Relaxed structures from a DFT study of Rh(C2H5)Cl2 adsorbed on Rh(111)

They can include metastable forms and reference structures, such as a clean host or a free molecule. Learned potentials proposed many of the starting structures, and made any amorphous part.

A slab (C2Cl2H5Rh65), relaxed in rev-vdW-DF2 with the first 32 atoms held:
74
Lattice="10.7803 0 0 -5.3901 9.336 0 0 0 25" pbc="T T F"
Rh 0 1.556 6
Rh 2.695 1.556 6
Rh 5.39 1.556 6
Rh 8.085 1.556 6
Rh -1.347 3.89 6
Rh 1.347 3.89 6
Rh 4.043 3.89 6
Rh 6.738 3.89 6
Rh -2.695 6.224 6
Rh 0 6.224 6
Rh 2.695 6.224 6
Rh 5.39 6.224 6
Rh -4.043 8.558 6
Rh -1.348 8.558 6
Rh 1.348 8.558 6
Rh 4.043 8.558 6
Rh 1.347 0.778 8.2
Rh 4.043 0.778 8.2
Rh 6.738 0.778 8.2
Rh 9.433 0.778 8.2
Rh 0 3.112 8.2
Rh 2.695 3.112 8.2
Rh 5.39 3.112 8.2
Rh 8.085 3.112 8.2
Rh -1.347 5.446 8.2
Rh 1.347 5.446 8.2
Rh 4.043 5.446 8.2
Rh 6.738 5.446 8.2
Rh -2.695 7.78 8.2
Rh 0 7.78 8.2
Rh 2.695 7.78 8.2
Rh 5.39 7.78 8.2
Rh 2.689 0.002 10.364
Rh 1.342 2.336 10.366
Rh 4.029 2.33 10.367
Rh 6.727 2.33 10.358
Rh 9.431 2.33 10.354
Rh -2.695 4.673 10.365
Rh -0.002 4.665 10.378
Rh 2.671 4.657 10.395
Rh 5.375 4.668 10.359
Rh -1.355 7.003 10.368
Rh 1.337 6.998 10.363
Rh 4.03 6.998 10.363
Rh 6.731 7.007 10.368
Rh -5.378 9.334 10.398
Rh -0.024 9.325 10.392
Rh 2.687 9.332 10.362
Rh -0.048 1.547 12.549
Rh 2.72 1.581 12.53
Rh 5.4 1.569 12.53
Rh 8.072 1.552 12.524
Rh -1.381 3.881 12.523
Rh 4.055 3.894 12.527
Rh 6.725 3.886 12.524
Rh -2.714 6.182 12.523
Rh -0.007 6.228 12.527
Rh 2.69 6.233 12.532
Rh 5.367 6.214 12.525
Rh 4.007 8.55 12.539
Rh 1.347 8.557 12.53
Rh 1.334 3.909 12.598
Rh -4.098 8.573 12.588
Rh -1.327 8.561 12.576
Cl -2.693 8.29 14.618
Rh 1.694 1.085 14.719
Cl 0.943 3.297 14.863
H 4.78 1.496 15.419
H 4.03 3.109 15.554
C 4.159 2.141 16.064
C 2.834 1.499 16.402
H 2.951 0.522 16.897
H 2.192 2.15 17.016
H 4.739 2.329 16.988

A slab (C2Cl2H5Rh65), relaxed in rev-vdW-DF2 with the first 32 atoms held:
74
Lattice="10.7803 0 0 -5.3901 9.336 0 0 0 25" pbc="T T F"
Rh 0 1.556 6
Rh 2.695 1.556 6
Rh 5.39 1.556 6
Rh 8.085 1.556 6
Rh -1.347 3.89 6
Rh 1.347 3.89 6
Rh 4.043 3.89 6
Rh 6.738 3.89 6
Rh -2.695 6.224 6
Rh 0 6.224 6
Rh 2.695 6.224 6
Rh 5.39 6.224 6
Rh -4.043 8.558 6
Rh -1.348 8.558 6
Rh 1.348 8.558 6
Rh 4.043 8.558 6
Rh 1.347 0.778 8.2
Rh 4.043 0.778 8.2
Rh 6.738 0.778 8.2
Rh 9.433 0.778 8.2
Rh 0 3.112 8.2
Rh 2.695 3.112 8.2
Rh 5.39 3.112 8.2
Rh 8.085 3.112 8.2
Rh -1.347 5.446 8.2
Rh 1.347 5.446 8.2
Rh 4.043 5.446 8.2
Rh 6.738 5.446 8.2
Rh -2.695 7.78 8.2
Rh 0 7.78 8.2
Rh 2.695 7.78 8.2
Rh 5.39 7.78 8.2
Rh 2.691 0.003 10.371
Rh 5.389 0.017 10.391
Rh 8.081 0.004 10.364
Rh 10.775 0.002 10.366
Rh 1.347 2.346 10.373
Rh 4.039 2.334 10.36
Rh 6.723 2.329 10.385
Rh 9.428 2.336 10.367
Rh -0.007 4.674 10.359
Rh 2.684 4.67 10.353
Rh 5.389 4.672 10.357
Rh 8.077 4.667 10.367
Rh -1.348 7.009 10.366
Rh 1.361 6.999 10.395
Rh 4.035 7.001 10.375
Rh 6.713 6.994 10.394
Rh 4.041 3.849 12.446
Rh -0.016 1.56 12.531
Rh 8.094 1.559 12.531
Rh -1.341 3.899 12.535
Rh 6.769 3.895 12.521
Rh -2.692 6.23 12.536
Rh -0.019 6.221 12.534
Rh -4.04 8.568 12.524
Rh -1.361 8.552 12.53
Rh 1.341 8.565 12.533
Rh 4.045 8.59 12.531
Rh 5.397 1.544 12.64
Rh 2.678 1.566 12.555
Rh 1.317 3.89 12.591
Rh 5.402 6.222 12.592
Rh 2.655 6.257 12.576
Rh 2.918 3.287 14.629
Cl 3.914 5.669 14.57
Cl 5.055 2.035 14.935
H 0.797 1.648 15.024
C 1.788 1.804 15.473
H 2.346 0.866 15.571
H 2.42 3.681 16.465
C 1.809 2.717 16.663
H 0.82 3.109 16.93
H 2.328 2.292 17.532

A slab (C2Cl2H5Rh65), relaxed in rev-vdW-DF2 with the first 32 atoms held:
74
Lattice="10.7803 0 0 -5.3901 9.336 0 0 0 25" pbc="T T F"
Rh 0 1.556 6
Rh 2.695 1.556 6
Rh 5.39 1.556 6
Rh 8.085 1.556 6
Rh -1.347 3.89 6
Rh 1.347 3.89 6
Rh 4.043 3.89 6
Rh 6.738 3.89 6
Rh -2.695 6.224 6
Rh 0 6.224 6
Rh 2.695 6.224 6
Rh 5.39 6.224 6
Rh -4.043 8.558 6
Rh -1.348 8.558 6
Rh 1.348 8.558 6
Rh 4.043 8.558 6
Rh 1.347 0.778 8.2
Rh 4.043 0.778 8.2
Rh 6.738 0.778 8.2
Rh 9.433 0.778 8.2
Rh 0 3.112 8.2
Rh 2.695 3.112 8.2
Rh 5.39 3.112 8.2
Rh 8.085 3.112 8.2
Rh -1.347 5.446 8.2
Rh 1.347 5.446 8.2
Rh 4.043 5.446 8.2
Rh 6.738 5.446 8.2
Rh -2.695 7.78 8.2
Rh 0 7.78 8.2
Rh 2.695 7.78 8.2
Rh 5.39 7.78 8.2
Rh 2.689 0.002 10.364
Rh 1.342 2.336 10.366
Rh 4.029 2.33 10.367
Rh 6.726 2.33 10.358
Rh 9.431 2.33 10.354
Rh -2.695 4.673 10.365
Rh -0.002 4.665 10.378
Rh 2.671 4.657 10.395
Rh 5.375 4.668 10.359
Rh -1.355 7.003 10.368
Rh 1.337 6.998 10.363
Rh 4.03 6.998 10.363
Rh 6.731 7.007 10.368
Rh -5.378 9.334 10.398
Rh -0.024 9.325 10.393
Rh 2.687 9.332 10.362
Rh -0.048 1.547 12.549
Rh 2.719 1.581 12.529
Rh 5.399 1.569 12.53
Rh 8.071 1.552 12.524
Rh -1.381 3.881 12.522
Rh 4.055 3.895 12.528
Rh 6.725 3.886 12.524
Rh -2.714 6.182 12.522
Rh -0.007 6.229 12.527
Rh 2.69 6.233 12.532
Rh 5.367 6.214 12.525
Rh 4.007 8.55 12.539
Rh 1.347 8.557 12.53
Rh 1.334 3.91 12.597
Rh -4.097 8.572 12.589
Rh -1.327 8.561 12.577
Cl -2.691 8.298 14.621
Rh 1.698 1.09 14.722
Cl 0.929 3.298 14.86
H 4.79 1.58 15.382
H 3.996 3.171 15.528
C 4.159 2.206 16.035
C 2.856 1.525 16.387
H 3.009 0.55 16.875
H 2.206 2.155 17.014
H 4.744 2.41 16.952

A slab (C2Cl2H5Rh65), relaxed in rev-vdW-DF2 with the first 32 atoms held:
74
Lattice="10.7803 0 0 -5.3901 9.336 0 0 0 25" pbc="T T F"
Rh 0 1.556 6
Rh 2.695 1.556 6
Rh 5.39 1.556 6
Rh 8.085 1.556 6
Rh -1.347 3.89 6
Rh 1.347 3.89 6
Rh 4.043 3.89 6
Rh 6.738 3.89 6
Rh -2.695 6.224 6
Rh 0 6.224 6
Rh 2.695 6.224 6
Rh 5.39 6.224 6
Rh -4.043 8.558 6
Rh -1.348 8.558 6
Rh 1.348 8.558 6
Rh 4.043 8.558 6
Rh 1.347 0.778 8.2
Rh 4.043 0.778 8.2
Rh 6.738 0.778 8.2
Rh 9.433 0.778 8.2
Rh 0 3.112 8.2
Rh 2.695 3.112 8.2
Rh 5.39 3.112 8.2
Rh 8.085 3.112 8.2
Rh -1.347 5.446 8.2
Rh 1.347 5.446 8.2
Rh 4.043 5.446 8.2
Rh 6.738 5.446 8.2
Rh -2.695 7.78 8.2
Rh 0 7.78 8.2
Rh 2.695 7.78 8.2
Rh 5.39 7.78 8.2
Rh 10.775 0.002 10.367
Rh 1.323 2.323 10.395
Rh 4.027 2.334 10.359
Rh 6.737 2.339 10.365
Rh 9.431 2.331 10.378
Rh -0.01 4.664 10.363
Rh 2.683 4.664 10.363
Rh 5.384 4.673 10.368
Rh 8.077 4.669 10.368
Rh -1.372 6.991 10.392
Rh 1.34 6.998 10.362
Rh 4.054 7 10.397
Rh 6.731 7.004 10.364
Rh -2.708 9.332 10.367
Rh -0.011 9.332 10.358
Rh 2.693 9.332 10.354
Rh 8.052 1.546 12.523
Rh 2.708 1.56 12.527
Rh 5.378 1.552 12.524
Rh 6.719 3.848 12.523
Rh -1.355 3.894 12.527
Rh 1.343 3.899 12.532
Rh 4.02 3.88 12.525
Rh 0 6.223 12.53
Rh 2.659 6.215 12.539
Rh 3.995 8.549 12.549
Rh -4.017 8.583 12.53
Rh -1.338 8.571 12.53
Rh 1.334 8.554 12.524
Rh -0.014 1.575 12.598
Rh -2.674 6.227 12.576
Rh 5.335 6.239 12.588
Cl 6.74 5.955 14.618
Rh 5.739 8.087 14.719
Cl -0.399 0.965 14.863
H -1.955 8.475 15.419
H 2.699 0.759 15.548
C -2.569 9.128 16.061
C -3.9 8.498 16.402
H -3.791 7.522 16.901
H -4.535 9.157 17.013
H -1.988 9.315 16.984

A slab (C2Cl2H5Rh65), relaxed in rev-vdW-DF2 with the first 32 atoms held:
74
Lattice="10.7803 0 0 -5.3901 9.336 0 0 0 25" pbc="T T F"
Rh 0 1.556 6
Rh 2.695 1.556 6
Rh 5.39 1.556 6
Rh 8.085 1.556 6
Rh -1.347 3.89 6
Rh 1.347 3.89 6
Rh 4.043 3.89 6
Rh 6.738 3.89 6
Rh -2.695 6.224 6
Rh 0 6.224 6
Rh 2.695 6.224 6
Rh 5.39 6.224 6
Rh -4.043 8.558 6
Rh -1.348 8.558 6
Rh 1.348 8.558 6
Rh 4.043 8.558 6
Rh 1.347 0.778 8.2
Rh 4.043 0.778 8.2
Rh 6.738 0.778 8.2
Rh 9.433 0.778 8.2
Rh 0 3.112 8.2
Rh 2.695 3.112 8.2
Rh 5.39 3.112 8.2
Rh 8.085 3.112 8.2
Rh -1.347 5.446 8.2
Rh 1.347 5.446 8.2
Rh 4.043 5.446 8.2
Rh 6.738 5.446 8.2
Rh -2.695 7.78 8.2
Rh 0 7.78 8.2
Rh 2.695 7.78 8.2
Rh 5.39 7.78 8.2
Rh 2.69 0.004 10.364
Rh 5.385 0.006 10.368
Rh 8.087 0.003 10.378
Rh 10.776 0.004 10.367
Rh -1.345 2.337 10.354
Rh 1.355 2.325 10.397
Rh 4.035 2.337 10.368
Rh 6.733 2.332 10.365
Rh -2.697 4.68 10.358
Rh -0.001 4.677 10.362
Rh 2.692 4.68 10.363
Rh 5.383 4.682 10.36
Rh -4.046 7.015 10.367
Rh -1.35 7.028 10.392
Rh 1.346 7.013 10.363
Rh 4.04 7.029 10.395
Rh -0.016 1.602 12.549
Rh 5.417 1.593 12.523
Rh 8.077 1.589 12.523
Rh -1.351 3.904 12.524
Rh 1.337 3.925 12.539
Rh 4.04 3.915 12.525
Rh 6.735 3.903 12.524
Rh -2.702 6.209 12.53
Rh 0.001 6.225 12.53
Rh 2.685 6.224 12.532
Rh 5.393 6.211 12.527
Rh -4.052 8.524 12.529
Rh 1.341 8.562 12.527
Rh 2.654 1.597 12.588
Rh -1.339 8.539 12.576
Rh 4.019 8.561 12.598
Cl 3.6 0.522 14.618
Rh 1.255 0.318 14.72
Cl 4.355 9.194 14.865
H -2.944 6.771 15.393
H 6.065 6.61 15.529
C -3.812 6.979 16.041
C -3.92 8.445 16.392
H -3.016 8.828 16.889
H 7.096 6.374 16.959
H -4.804 8.667 17.01
